Relaxed structures from a DFT study of Pb on Ta's site in Ta2O5 (C2/c)

They can include metastable forms and reference structures, such as a clean host or a free molecule. Learned potentials proposed many of the starting structures, and made any amorphous part.

A periodic cell (O50PbTa19, charge -1), relaxed in r2SCAN:
70
Lattice="6.4114 -7.3006 0.0282 -7.7548 -2.4335 5.341 -5.068 -7.3006 -5.3974" pbc="T T T"
Ta -0.764 -13.417 -4.118
O -5.537 -6.965 -4.057
Ta -3.625 -10.982 -3.961
Pb -3.635 -6.111 -3.947
O -1.806 -14.947 -3.367
O -1.78 -10.085 -3.39
O -4.287 -9.451 -2.856
O 2.025 -11.772 -2.822
O -7.173 -9.99 -2.577
O -0.793 -7.553 -2.561
O -0.754 -12.433 -2.541
O -3.273 -11.807 -2.024
O 3.144 -9.365 -1.976
O -3.285 -6.95 -1.916
Ta -1.447 -10.948 -1.451
Ta -7.855 -8.493 -1.456
O -6.089 -12.601 -1.405
Ta -1.43 -6.047 -1.407
Ta -4.343 -13.406 -1.276
O 0.315 -10.195 -1.311
Ta -4.302 -8.52 -1.268
O -6.075 -7.801 -1.34
Ta 2.122 -6.066 -1.257
O 0.346 -5.355 -1.324
Ta 2.094 -10.902 -1.233
O -2.447 -14.252 -0.686
O -8.846 -11.84 -0.745
O -2.455 -9.386 -0.692
O 3.946 -6.947 -0.682
O -2.459 -4.512 -0.688
O -5.035 -14.887 -0.385
O -4.956 -10.021 -0.153
O 1.454 -7.592 -0.163
O -4.962 -5.131 -0.16
O 1.447 -2.734 -0.15
O -7.834 -14.339 0.115
O -1.441 -11.88 0.141
O -7.839 -9.465 0.108
O -1.443 -2.174 0.131
O -1.43 -7.032 0.151
O -10.309 -10.196 0.582
O -3.961 -12.536 0.67
O -3.951 -7.66 0.683
O 2.44 -5.217 0.681
O -3.946 -2.766 0.69
Ta -8.526 -10.968 1.223
Ta -2.108 -8.552 1.247
Ta -8.511 -6.085 1.22
O -6.738 -11.684 1.307
O -6.739 -6.805 1.312
O -0.341 -4.366 1.339
Ta -2.12 -3.668 1.262
Ta -4.97 -10.99 1.42
O -0.332 -9.245 1.362
Ta 1.436 -8.503 1.443
Ta -4.963 -6.107 1.402
O -3.127 -10.081 1.992
O -9.467 -7.601 2.021
O -3.122 -5.219 1.983
O -5.647 -9.468 2.512
O 0.785 -6.969 2.474
O -5.626 -4.616 2.517
O -2.11 -7.572 2.81
O -8.508 -5.102 2.784
O -4.617 -6.963 3.349
O -4.623 -2.088 3.348
Ta -2.772 -10.925 3.95
Ta -2.763 -6.072 3.94
O -0.992 -10.225 4.036
Ta -5.636 -3.64 4.094

A periodic cell (O50PbTa19, charge +1), relaxed in r2SCAN:
70
Lattice="6.4114 -7.3006 0.0282 -7.7548 -2.4335 5.341 -5.068 -7.3006 -5.3974" pbc="T T T"
Ta -0.85 -13.395 -4.14
O -5.671 -7.087 -4.067
Ta -3.616 -10.949 -3.969
Pb -3.785 -6.365 -4.038
O -1.757 -10.076 -3.388
O -1.85 -14.942 -3.349
O 2.855 -11.737 -2.888
O -4.281 -9.441 -2.867
O -0.853 -7.433 -2.672
O -7.179 -9.976 -2.557
O -0.727 -12.463 -2.542
O -3.221 -11.822 -2.015
O 3.137 -9.332 -1.948
O -3.329 -6.96 -1.95
Ta -1.439 -10.924 -1.526
O 0.435 -10.335 -1.48
Ta -7.859 -8.466 -1.467
O -6.109 -12.607 -1.397
Ta -1.483 -6.102 -1.352
O 0.282 -5.363 -1.361
O -6.08 -7.794 -1.336
Ta 2.066 -6.054 -1.268
Ta -4.368 -13.384 -1.216
Ta -4.33 -8.554 -1.244
Ta 2.204 -10.855 -1.063
O -8.848 -11.849 -0.752
O -2.422 -9.392 -0.711
O 3.904 -6.947 -0.692
O -2.461 -14.251 -0.615
O -2.432 -4.537 -0.585
O -5.051 -14.856 -0.299
O -4.961 -10.038 -0.152
O 1.421 -7.582 -0.156
O -4.936 -5.187 -0.238
O 1.446 -2.758 -0.181
O -7.832 -14.354 0.126
O -7.813 -9.473 0.086
O -1.36 -11.786 0.159
O -1.418 -7.065 0.179
O -1.459 -2.203 0.154
O -10.29 -10.239 0.528
O -3.925 -12.46 0.633
O -3.946 -7.68 0.671
O 2.418 -5.218 0.672
O -3.966 -2.778 0.658
Ta -8.484 -10.956 1.163
Ta -8.469 -5.896 1.151
O -6.727 -11.722 1.33
Ta -2.119 -8.596 1.268
O -6.784 -6.804 1.305
Ta -2.058 -3.704 1.32
O -0.338 -9.277 1.357
Ta -4.977 -6.133 1.37
O -0.306 -4.4 1.395
Ta -4.984 -10.962 1.46
Ta 1.383 -8.441 1.483
O -3.14 -10.084 2.017
O -3.139 -5.229 1.986
O -9.879 -7.332 2.199
O -5.639 -4.616 2.439
O -5.69 -9.447 2.491
O 0.742 -6.965 2.514
O -2.111 -7.593 2.818
O -8.51 -5.063 2.794
O -4.642 -6.967 3.331
O -4.634 -2.095 3.333
Ta -2.777 -6.104 3.926
Ta -2.768 -10.909 4.003
Ta -5.625 -3.675 4.029
O -0.975 -10.224 4.075

A periodic cell (O50PbTa19, atomic moments summing to 0.9 μB), relaxed in r2SCAN:
70
Lattice="6.4114 -7.3006 0.0282 -7.7548 -2.4335 5.341 -5.068 -7.3006 -5.3974" pbc="T T T"
O 0.512 -14.566 -4.432
Ta -0.917 -13.371 -4.175
Ta -3.608 -10.92 -3.954
Pb -3.967 -6.432 -4.02
O -1.729 -10.084 -3.394
O -1.894 -14.92 -3.334
O -4.255 -9.412 -2.862
O 2.903 -11.713 -2.846
O -0.636 -12.503 -2.561
O -7.172 -9.953 -2.571
O -0.843 -7.45 -2.65
O -3.166 -11.825 -2.051
O 3.149 -9.298 -1.924
O -3.29 -6.996 -1.797
Ta -1.422 -10.957 -1.52
O 0.454 -10.351 -1.485
Ta -7.856 -8.443 -1.468
O -6.098 -12.595 -1.382
O -6.054 -7.786 -1.378
O 0.242 -5.336 -1.372
Ta -1.516 -6.13 -1.331
Ta 2.019 -6.033 -1.309
Ta -4.36 -13.421 -1.204
Ta -4.315 -8.564 -1.202
Ta 2.227 -10.855 -1.071
O -8.82 -11.853 -0.768
O 3.808 -6.917 -0.76
O -2.39 -9.425 -0.691
O -2.442 -14.237 -0.619
O -2.448 -4.565 -0.547
O -5.02 -14.873 -0.355
O 1.387 -7.568 -0.171
O -4.938 -5.181 -0.219
O 1.452 -2.741 -0.173
O -4.938 -10.051 -0.13
O -7.834 -14.348 0.126
O -1.364 -11.823 0.149
O -7.787 -9.459 0.078
O -1.453 -2.284 0.108
O -1.395 -7.063 0.225
O -10.251 -10.235 0.507
O -3.923 -12.462 0.641
O 2.391 -5.213 0.649
O -3.949 -7.699 0.712
O -3.956 -2.765 0.66
Ta -8.498 -10.933 1.162
Ta -8.492 -5.898 1.22
O -6.723 -11.713 1.328
Ta -2.109 -8.606 1.285
O -6.791 -6.796 1.329
Ta -2.054 -3.713 1.327
O -0.331 -9.293 1.364
Ta -4.984 -6.128 1.383
O -0.292 -4.384 1.423
Ta -4.983 -10.977 1.497
Ta 1.378 -8.424 1.47
O -3.122 -5.244 1.996
O -3.143 -10.07 2.052
O -9.86 -7.296 2.249
O -5.604 -4.613 2.448
O -5.733 -9.431 2.455
O 0.724 -6.949 2.49
O -2.103 -7.608 2.838
O -8.506 -4.981 2.799
O -4.653 -6.961 3.335
O -4.615 -2.082 3.328
Ta -2.752 -6.097 3.925
O -0.932 -10.21 4.008
Ta -5.591 -3.652 4.043
Ta -2.747 -10.822 4.086

A periodic cell (O50PbTa19, charge -3), relaxed in r2SCAN:
70
Lattice="6.4114 -7.3006 0.0282 -7.7548 -2.4335 5.341 -5.068 -7.3006 -5.3974" pbc="T T T"
O -5.791 -7.15 -4.167
Ta -0.822 -13.402 -4.126
Ta -3.626 -10.959 -3.952
Pb -3.778 -6.127 -4.032
O -1.728 -10.1 -3.404
O -1.863 -14.926 -3.318
O -4.242 -9.397 -2.865
O 1.955 -11.562 -2.826
O -7.158 -9.96 -2.568
O -0.704 -12.453 -2.507
O -0.789 -7.566 -2.547
O -3.237 -11.753 -2.063
O 3.167 -9.316 -1.949
O -3.241 -6.977 -1.712
Ta -1.421 -10.965 -1.453
O -6.08 -12.498 -1.44
Ta -7.854 -8.473 -1.444
Ta -1.486 -6.054 -1.408
Ta -4.361 -13.395 -1.284
O -6.061 -7.787 -1.332
Ta 2.096 -6.042 -1.276
O 0.333 -5.372 -1.28
Ta 2.096 -10.865 -1.217
O 0.302 -10.147 -1.241
Ta -4.286 -8.513 -1.237
O -8.789 -11.877 -0.811
O -2.476 -14.253 -0.657
O -2.432 -9.394 -0.67
O 3.911 -6.918 -0.715
O -2.468 -4.496 -0.664
O -5.172 -14.846 -0.643
O 1.468 -7.608 -0.185
O -4.943 -5.13 -0.164
O 1.456 -2.748 -0.173
O -4.923 -10.032 -0.138
O -7.827 -14.329 0.138
O -1.431 -11.877 0.141
O -7.791 -9.449 0.112
O -1.44 -2.197 0.106
O -1.374 -7.021 0.208
O -10.179 -10.306 0.498
O -3.964 -12.55 0.669
O -3.954 -7.682 0.732
O 2.399 -5.205 0.659
O -3.93 -2.729 0.758
Ta -8.515 -10.965 1.225
Ta -2.077 -8.543 1.228
O -6.705 -11.678 1.272
O -6.727 -6.785 1.316
Ta -8.519 -6.078 1.259
O -0.337 -4.319 1.346
Ta -2.138 -3.647 1.273
Ta -4.955 -10.989 1.45
O -0.319 -9.255 1.419
Ta -4.95 -6.101 1.406
Ta 1.43 -8.451 1.456
O -3.116 -10.067 2.008
O -3.086 -5.23 1.974
O -9.356 -7.542 2.133
O 0.804 -6.871 2.397
O -5.672 -9.454 2.489
O -5.583 -4.608 2.494
O -2.12 -7.588 2.813
O -8.491 -5.03 2.78
O -4.617 -6.956 3.349
O -4.614 -2.064 3.367
Ta -2.694 -6.086 3.943
Ta -2.748 -10.869 3.979
O -0.95 -10.223 4.052
Ta -5.59 -3.651 4.101

A periodic cell (O50PbTa19, charge -2, atomic moments summing to 0.9 μB), relaxed in r2SCAN:
70
Lattice="6.4114 -7.3006 0.0282 -7.7548 -2.4335 5.341 -5.068 -7.3006 -5.3974" pbc="T T T"
Ta -0.796 -13.415 -4.121
O -5.664 -7.07 -4.076
Ta -3.625 -10.971 -3.959
Pb -3.711 -6.122 -3.998
O -1.759 -10.096 -3.4
O -1.838 -14.943 -3.345
O -4.267 -9.428 -2.861
O 1.987 -11.679 -2.826
O -7.167 -9.978 -2.575
O -0.797 -7.563 -2.558
O -0.738 -12.442 -2.527
O -3.257 -11.784 -2.042
O 3.152 -9.35 -1.965
O -3.267 -6.966 -1.807
Ta -7.852 -8.486 -1.453
O -6.09 -12.564 -1.423
Ta -1.439 -10.96 -1.449
Ta -1.46 -6.055 -1.41
Ta -4.354 -13.4 -1.289
O 0.308 -10.175 -1.281
Ta -4.292 -8.517 -1.255
O -6.071 -7.799 -1.328
Ta 2.108 -6.065 -1.264
O 0.338 -5.372 -1.305
Ta 2.09 -10.89 -1.226
O -8.819 -11.865 -0.776
O -2.455 -14.251 -0.676
O -2.448 -9.394 -0.682
O 3.931 -6.942 -0.692
O -2.463 -4.507 -0.676
O -5.083 -14.881 -0.518
O 1.46 -7.607 -0.175
O -4.954 -5.135 -0.161
O 1.446 -2.748 -0.167
O -4.944 -10.03 -0.147
O -7.824 -14.348 0.123
O -1.434 -11.879 0.144
O -7.82 -9.464 0.107
O -1.443 -2.186 0.12
O -1.405 -7.032 0.176
O -10.246 -10.264 0.533
O -3.964 -12.547 0.664
O -3.953 -7.675 0.71
O 2.415 -5.215 0.668
O -3.941 -2.754 0.721
Ta -8.524 -10.971 1.22
Ta -2.098 -8.55 1.239
Ta -8.519 -6.093 1.234
O -6.725 -11.688 1.289
O -6.736 -6.801 1.312
O -0.34 -4.348 1.344
Ta -2.127 -3.664 1.266
Ta -4.967 -10.994 1.429
O -0.329 -9.256 1.386
Ta 1.431 -8.489 1.45
Ta -4.96 -6.109 1.405
O -3.125 -10.078 1.998
O -3.107 -5.228 1.978
O -9.414 -7.573 2.076
O 0.791 -6.925 2.431
O -5.661 -9.468 2.502
O -5.606 -4.62 2.509
O -2.108 -7.584 2.812
O -8.499 -5.072 2.778
O -4.614 -6.968 3.35
O -4.623 -2.082 3.352
Ta -2.74 -6.087 3.94
Ta -2.765 -10.912 3.955
O -0.979 -10.227 4.046
Ta -5.621 -3.645 4.098

A periodic cell (O120PbTa47, charge -1), relaxed in r2SCAN:
168
Lattice="-12.8228 0 -0.0563 -3.7247 7.3006 -10.7666 -3.7247 -7.3006 -10.7666" pbc="T T T"
O -7.936 0.346 -20.193
O -10.617 -0.348 -19.531
O -13.116 0.26 -19.006
O -16.005 -0.261 -18.745
O -12.081 -2.095 -18.18
O -18.495 0.347 -18.109
Ta -10.24 -1.2 -17.605
Ta -16.638 1.252 -17.599
O -8.465 -0.503 -17.485
O -14.862 1.944 -17.504
Ta -6.692 -1.217 -17.402
Ta -13.089 1.225 -17.437
O -17.666 -2.096 -16.88
O -11.249 0.345 -16.862
O -17.666 2.792 -16.873
O -7.355 -2.719 -16.294
O -13.756 -0.276 -16.314
O -7.351 2.174 -16.288
O -10.245 -2.171 -16.036
O -16.65 0.265 -16.04
O -10.24 2.701 -16.025
O -12.75 -2.791 -15.502
O -6.341 -0.358 -15.452
O -12.744 2.079 -15.493
Ta -10.91 -3.673 -14.915
O -15.545 -1.948 -14.854
Ta -17.321 -1.244 -14.934
Ta -10.903 1.194 -14.916
Ta -17.321 3.639 -14.931
O -9.133 -4.383 -14.823
O -9.126 0.489 -14.823
O -15.547 2.923 -14.845
Ta -13.767 3.625 -14.761
Ta -7.357 -3.679 -14.718
Ta -13.767 -1.254 -14.742
Ta -7.351 1.197 -14.73
O -11.924 -0.347 -14.186
O -11.918 4.507 -14.182
O -5.523 -2.784 -14.145
O -5.511 2.087 -14.142
O -14.409 -4.549 -13.716
O -14.422 5.122 -13.654
O -8.029 -2.168 -13.613
O -14.441 0.265 -13.64
O -8.02 2.7 -13.608
O -17.327 -5.128 -13.375
O -17.325 -0.273 -13.368
O -17.325 4.607 -13.364
O -10.902 -2.707 -13.349
O -10.902 2.152 -13.343
O -7.016 -4.521 -12.778
O -13.408 -2.081 -12.819
O -7.011 0.345 -12.778
O -13.416 2.769 -12.813
O -7.011 5.22 -12.774
Ta -11.591 -6.067 -12.225
Ta -5.165 -3.628 -12.19
O -16.236 -2.877 -12.197
Ta -11.601 -1.207 -12.241
Ta -5.168 1.231 -12.2
O -16.215 1.936 -12.161
Ta -11.574 3.659 -12.231
Ta -5.168 6.113 -12.189
O -9.816 -5.354 -12.144
Ta -14.487 -3.681 -12.073
O -9.811 -0.495 -12.149
Ta -14.437 1.231 -12.073
O -9.799 4.371 -12.137
Ta -14.434 6.096 -12.078
Ta -8.042 -6.058 -12.038
Ta -8.04 -1.197 -12.046
Ta -8.023 3.672 -12.042
O -12.591 -4.523 -11.484
O -6.193 -2.089 -11.46
O -12.598 0.35 -11.493
O -6.185 2.776 -11.462
O -12.58 5.194 -11.51
O -15.174 -5.157 -11.182
O -15.102 -0.272 -10.95
O -15.111 4.56 -10.987
O -8.704 -2.694 -10.925
O -8.695 2.162 -10.93
O -8.707 7.031 -10.93
O -11.564 -7.037 -10.662
O -11.581 -2.147 -10.66
O -11.578 2.696 -10.658
O -5.167 -4.602 -10.625
O -5.174 0.269 -10.63
O -5.178 5.124 -10.637
O -14.036 6.836 -10.194
O -7.715 -5.204 -10.111
O -14.108 -2.799 -10.13
O -7.683 -0.346 -10.099
O -14.091 2.083 -10.124
O -7.682 4.518 -10.096
Ta -12.252 -3.654 -9.55
Ta -5.851 -6.115 -9.517
O -10.477 -4.364 -9.451
Ta -5.844 -1.239 -9.519
O -10.475 0.487 -9.451
Ta -12.251 1.194 -9.546
Ta -5.84 3.627 -9.516
O -10.474 5.344 -9.456
Ta -12.257 6.066 -9.542
Pb -15.12 -6.117 -9.37
Ta -8.703 -3.666 -9.356
O -4.067 -1.935 -9.426
Ta -15.108 -1.246 -9.386
Ta -8.701 1.197 -9.36
O -4.062 2.927 -9.418
Ta -15.106 3.635 -9.399
Ta -8.708 6.063 -9.36
O -6.859 -2.777 -8.777
O -13.271 -0.345 -8.809
O -6.857 2.084 -8.78
O -13.263 4.505 -8.807
O -13.195 -5.173 -8.744
O -9.367 2.704 -8.253
O -3.05 -4.475 -8.214
O -9.37 -2.156 -8.241
O -2.957 0.266 -8.216
O -2.941 5.146 -8.224
O -12.245 -2.676 -7.981
O -5.844 -0.269 -7.951
O -12.254 2.156 -7.972
O -5.839 4.598 -7.95
O -5.851 -5.129 -7.939
O -8.364 -4.523 -7.412
O -14.758 -2.065 -7.43
O -8.351 0.347 -7.415
O -14.766 2.778 -7.441
Ta -12.918 -1.196 -6.854
Ta -12.925 3.665 -6.862
Ta -6.506 -3.641 -6.834
O -11.143 -0.484 -6.757
Ta -6.512 1.231 -6.831
O -11.15 4.372 -6.77
O -4.752 -2.897 -6.699
Ta -9.367 -1.197 -6.667
O -4.735 1.939 -6.74
Ta -9.374 3.664 -6.677
Ta -2.97 -3.605 -6.632
Ta -2.958 1.233 -6.649
O -7.534 -2.089 -6.094
O -13.94 0.352 -6.118
O -7.527 2.778 -6.1
O -10.042 -2.709 -5.563
O -10.032 2.145 -5.588
O -3.625 -0.268 -5.528
O -12.922 -2.159 -5.283
O -6.511 0.264 -5.265
O -12.926 2.7 -5.29
O -2.609 -2.766 -4.671
O -9.022 -0.347 -4.728
O -2.615 2.084 -4.697
Ta -13.596 1.199 -4.171
Ta -7.191 -1.24 -4.146
O -11.82 0.495 -4.078
O -5.409 -1.939 -4.044
Ta -3.638 -1.226 -3.951
Ta -10.046 1.214 -3.993
O -1.791 -0.34 -3.37
O -8.193 2.081 -3.417
O -4.308 0.277 -2.846
O -7.19 -0.272 -2.58
O -9.699 0.346 -2.06
O -12.482 -0.501 -1.397
O -2.483 0.348 -0.703

A periodic cell (O120PbTa47, charge +1), relaxed in r2SCAN:
168
Lattice="-12.8228 0 -0.0563 -3.7247 7.3006 -10.7666 -3.7247 -7.3006 -10.7666" pbc="T T T"
O -8.076 0.234 -20.184
O -10.665 -0.351 -19.519
O -13.141 0.253 -19.004
O -16.063 -0.131 -18.843
O -12.091 -2.097 -18.175
O -18.537 0.344 -18.126
Ta -10.251 -1.208 -17.597
O -8.474 -0.518 -17.469
Ta -16.669 1.207 -17.535
O -14.898 1.927 -17.522
Ta -6.714 -1.257 -17.37
Ta -13.112 1.216 -17.441
O -17.67 -2.094 -16.866
O -11.258 0.348 -16.864
O -17.614 2.787 -16.767
O -7.296 2.138 -16.358
O -7.369 -2.743 -16.277
O -13.766 -0.268 -16.302
O -10.255 -2.168 -16.02
O -16.631 0.235 -16.007
O -10.213 2.719 -16.04
O -12.759 -2.785 -15.489
O -12.72 2.078 -15.508
O -6.331 -0.361 -15.448
Ta -10.924 -3.665 -14.907
Ta -17.342 -1.286 -14.899
Ta -10.882 1.208 -14.943
Ta -17.224 3.629 -14.877
O -9.152 -4.391 -14.803
O -15.556 -1.966 -14.836
O -9.105 0.506 -14.846
O -15.489 2.898 -14.81
Ta -13.706 3.629 -14.777
Ta -7.385 -3.696 -14.686
Ta -13.792 -1.26 -14.733
Ta -7.331 1.21 -14.743
O -11.916 -0.337 -14.184
O -11.904 4.516 -14.188
O -5.534 -2.805 -14.119
O -5.492 2.104 -14.138
O -14.413 -4.569 -13.662
O -14.428 5.128 -13.703
O -8.032 -2.169 -13.6
O -14.435 0.265 -13.63
O -7.999 2.717 -13.643
O -17.33 -0.282 -13.357
O -10.891 2.157 -13.362
O -17.335 -5.136 -13.344
O -10.908 -2.701 -13.331
O -17.305 4.634 -13.339
O -7.033 -4.527 -12.755
O -13.406 -2.084 -12.806
O -7.012 0.351 -12.794
O -13.397 2.782 -12.818
O -7.004 5.226 -12.789
Ta -11.596 -1.143 -12.31
Ta -11.609 -6.06 -12.221
Ta -5.173 -3.64 -12.164
O -16.248 -2.887 -12.176
O -9.808 -0.476 -12.17
Ta -5.168 1.231 -12.196
O -16.22 1.951 -12.172
Ta -11.553 3.652 -12.234
Ta -5.167 6.135 -12.171
O -9.841 -5.333 -12.131
Ta -14.437 1.257 -12.077
Ta -8.01 3.666 -12.054
O -9.782 4.374 -12.149
Ta -14.431 6.063 -12.121
Ta -8.082 -6.053 -12.027
Ta -14.499 -3.679 -12.03
Ta -8.033 -1.187 -12.038
O -6.201 -2.095 -11.452
O -12.599 0.364 -11.497
O -6.184 2.776 -11.462
O -12.571 5.195 -11.513
O -12.604 -4.522 -11.403
O -15.188 -5.126 -11.067
O -15.105 4.55 -11.001
O -8.724 -2.683 -10.914
O -15.117 -0.226 -10.939
O -8.689 2.162 -10.944
O -8.729 7.028 -10.928
O -11.554 -7.05 -10.673
O -11.56 2.704 -10.658
O -5.166 -4.616 -10.592
O -11.529 -2.047 -10.641
O -5.172 0.268 -10.625
O -5.189 5.124 -10.639
O -14.084 -2.706 -10.155
O -14.024 6.807 -10.23
O -7.755 -5.205 -10.106
O -7.679 -0.342 -10.099
O -14.079 2.103 -10.122
O -7.685 4.519 -10.105
Ta -12.222 -3.451 -9.618
Ta -12.239 6.051 -9.565
Ta -5.956 -6.098 -9.52
Ta -5.84 -1.233 -9.511
Ta -12.245 1.211 -9.538
Ta -5.836 3.626 -9.514
Pb -15.28 -6.364 -9.437
O -10.533 -4.348 -9.426
O -4.055 -1.934 -9.417
Ta -15.121 -1.179 -9.369
O -10.471 0.498 -9.449
Ta -8.699 1.208 -9.365
O -4.056 2.938 -9.412
Ta -15.101 3.643 -9.399
O -10.481 5.323 -9.432
Ta -8.711 6.047 -9.36
Ta -8.745 -3.639 -9.338
O -6.865 -2.786 -8.784
O -13.268 -0.313 -8.786
O -6.853 2.088 -8.778
O -13.26 4.528 -8.793
O -13.603 -4.885 -8.549
O -15.024 -4.444 -8.318
O -9.375 -2.14 -8.236
O -2.969 0.306 -8.208
O -9.366 2.706 -8.249
O -2.939 5.162 -8.226
O -12.239 -2.621 -7.968
O -12.245 2.172 -7.964
O -5.847 4.605 -7.951
O -5.834 -5.154 -7.938
O -5.84 -0.272 -7.94
O -8.343 -4.527 -7.412
O -14.755 -2.01 -7.396
O -8.344 0.356 -7.415
O -14.764 2.793 -7.43
Ta -6.503 -3.638 -6.854
O -4.635 -3.043 -6.852
Ta -12.919 3.669 -6.85
Ta -12.902 -1.155 -6.82
Ta -6.513 1.243 -6.83
O -11.152 4.391 -6.76
Ta -9.353 -1.173 -6.655
O -11.124 -0.459 -6.729
O -4.737 1.954 -6.726
Ta -9.38 3.663 -6.673
Ta -2.96 1.264 -6.629
Ta -2.85 -3.534 -6.471
O -7.495 -2.084 -6.108
O -13.936 0.375 -6.101
O -7.534 2.779 -6.087
O -10.011 -2.714 -5.583
O -10.045 2.154 -5.571
O -3.614 -0.268 -5.525
O -12.917 -2.155 -5.261
O -6.505 0.277 -5.261
O -12.927 2.716 -5.269
O -2.602 -2.77 -4.706
O -9.011 -0.342 -4.723
O -2.623 2.086 -4.676
Ta -13.592 1.215 -4.157
O -5.393 -1.94 -4.075
Ta -7.175 -1.218 -4.145
O -11.824 0.497 -4.059
Ta -10.052 1.222 -3.98
Ta -3.653 -1.164 -3.915
O -1.795 -0.332 -3.361
O -8.207 2.09 -3.395
O -4.352 0.302 -2.865
O -7.177 -0.261 -2.575
O -9.697 0.338 -2.053
O -12.471 -0.488 -1.356
O -2.523 0.354 -0.715

A periodic cell (O120PbTa47, charge -3), relaxed in r2SCAN:
168
Lattice="-12.8228 0 -0.0563 -3.7247 7.3006 -10.7666 -3.7247 -7.3006 -10.7666" pbc="T T T"
O -8.211 0.149 -20.3
O -10.708 -0.33 -19.501
O -13.179 0.247 -19.011
O -16.008 -0.275 -18.733
O -12.078 -2.099 -18.186
O -18.447 0.326 -17.897
Ta -10.231 -1.179 -17.627
Ta -16.686 1.245 -17.6
O -8.449 -0.498 -17.493
Ta -6.671 -1.206 -17.379
Ta -13.113 1.223 -17.443
O -14.861 1.92 -17.443
O -17.642 -2.108 -16.851
O -11.234 0.35 -16.875
O -17.664 2.82 -16.847
O -7.338 -2.72 -16.288
O -13.723 -0.288 -16.318
O -7.33 2.17 -16.291
O -10.238 -2.167 -16.059
O -16.597 0.28 -15.974
O -10.234 2.703 -16.029
O -12.731 -2.796 -15.517
O -12.727 2.069 -15.5
O -6.338 -0.378 -15.392
Ta -10.882 -3.663 -14.926
Ta -17.283 -1.213 -14.934
Ta -10.885 1.186 -14.939
Ta -17.316 3.667 -14.913
O -9.108 -4.372 -14.828
O -15.521 -1.959 -14.847
O -9.101 0.489 -14.837
O -15.543 2.937 -14.829
Ta -13.755 3.612 -14.775
Ta -7.328 -3.664 -14.704
Ta -13.745 -1.261 -14.738
Ta -7.333 1.201 -14.728
O -11.901 -0.34 -14.21
O -11.883 4.48 -14.211
O -5.512 -2.777 -14.131
O -5.491 2.096 -14.13
O -14.336 -4.461 -13.808
O -14.373 5.105 -13.682
O -8.026 -2.153 -13.616
O -14.435 0.271 -13.643
O -7.998 2.708 -13.61
O -17.338 -5.108 -13.386
O -10.872 -2.701 -13.361
O -10.872 2.128 -13.357
O -17.322 4.639 -13.35
O -17.31 -0.276 -13.34
O -13.36 -2.028 -12.856
O -7.025 -4.507 -12.774
O -7.001 0.358 -12.766
O -13.392 2.748 -12.826
O -7.006 5.243 -12.763
Ta -11.606 -6.073 -12.222
O -9.845 -5.33 -12.168
Ta -5.134 -3.606 -12.191
O -16.243 -2.792 -12.213
Ta -11.602 -1.209 -12.243
O -9.8 -0.478 -12.164
Ta -5.153 1.229 -12.198
O -16.201 1.937 -12.15
Ta -11.537 3.632 -12.243
O -9.77 4.365 -12.151
Ta -5.153 6.158 -12.16
Ta -8.072 -6.036 -12.06
Ta -14.513 -3.689 -12.087
Ta -14.419 1.229 -12.075
Ta -14.394 6.074 -12.085
Ta -8.043 -1.184 -12.048
Ta -7.995 3.683 -12.043
O -12.521 5.149 -11.586
O -15.293 -5.158 -11.458
O -12.625 -4.537 -11.468
O -6.189 -2.079 -11.457
O -12.586 0.359 -11.492
O -6.175 2.776 -11.461
O -15.105 4.522 -11.016
O -8.701 -2.67 -10.919
O -15.077 -0.268 -10.933
O -8.682 2.165 -10.932
O -8.726 7.04 -10.945
O -11.528 -7.033 -10.66
O -11.57 -2.138 -10.672
O -11.55 2.685 -10.656
O -5.177 5.091 -10.665
O -5.175 -4.594 -10.627
O -5.168 0.287 -10.616
O -13.921 6.7 -10.284
O -7.784 -5.191 -10.141
O -14.124 -2.815 -10.143
O -7.676 -0.337 -10.096
O -14.074 2.092 -10.118
O -7.673 4.523 -10.098
Pb -15.284 -6.151 -9.456
Ta -5.929 -6.097 -9.538
O -10.481 -4.341 -9.459
Ta -12.273 -3.664 -9.534
Ta -5.848 -1.232 -9.523
Ta -12.242 1.202 -9.544
Ta -5.833 3.627 -9.519
O -10.461 5.304 -9.485
Ta -12.25 6.065 -9.537
O -4.066 -1.906 -9.435
Ta -15.098 -1.252 -9.37
O -10.464 0.486 -9.448
Ta -8.696 1.206 -9.362
O -4.049 2.938 -9.401
Ta -15.092 3.652 -9.399
Ta -8.728 6.07 -9.371
Ta -8.721 -3.644 -9.344
O -6.852 -2.774 -8.778
O -13.266 -0.33 -8.811
O -6.845 2.085 -8.782
O -13.235 4.482 -8.803
O -13.087 -5.116 -8.633
O -9.354 2.714 -8.267
O -3.114 -4.267 -8.238
O -9.367 -2.132 -8.237
O -2.952 0.275 -8.215
O -2.887 5.177 -8.229
O -12.222 -2.616 -7.999
O -5.836 -0.267 -7.95
O -12.237 2.148 -7.961
O -5.825 4.619 -7.968
O -5.822 -5.127 -7.926
O -8.366 -4.528 -7.43
O -14.733 -2.017 -7.409
O -8.339 0.358 -7.416
O -14.753 2.782 -7.434
Ta -12.914 3.667 -6.858
Ta -6.476 -3.643 -6.843
Ta -12.898 -1.183 -6.85
Ta -6.502 1.229 -6.829
O -11.136 4.372 -6.769
O -11.124 -0.459 -6.736
O -4.725 1.944 -6.742
Ta -9.358 3.669 -6.683
Ta -2.959 -3.584 -6.624
O -4.767 -2.861 -6.63
Ta -9.353 -1.186 -6.649
Ta -2.949 1.238 -6.645
O -7.529 -2.084 -6.098
O -13.926 0.37 -6.112
O -7.509 2.779 -6.111
O -10.035 -2.716 -5.578
O -10.011 2.124 -5.628
O -3.608 -0.261 -5.525
O -12.901 -2.14 -5.272
O -6.493 0.264 -5.266
O -12.904 2.702 -5.287
O -9.006 -0.341 -4.727
O -2.603 2.093 -4.699
O -2.59 -2.733 -4.615
Ta -13.585 1.202 -4.172
Ta -7.193 -1.247 -4.147
O -11.805 0.519 -4.058
O -5.401 -1.927 -4.029
Ta -10.034 1.263 -3.993
Ta -3.635 -1.213 -3.939
O -1.782 -0.321 -3.354
O -8.161 2.083 -3.434
O -4.327 0.303 -2.871
O -7.198 -0.277 -2.579
O -9.696 0.36 -2.077
O -12.451 -0.517 -1.395
O -2.539 0.367 -0.748
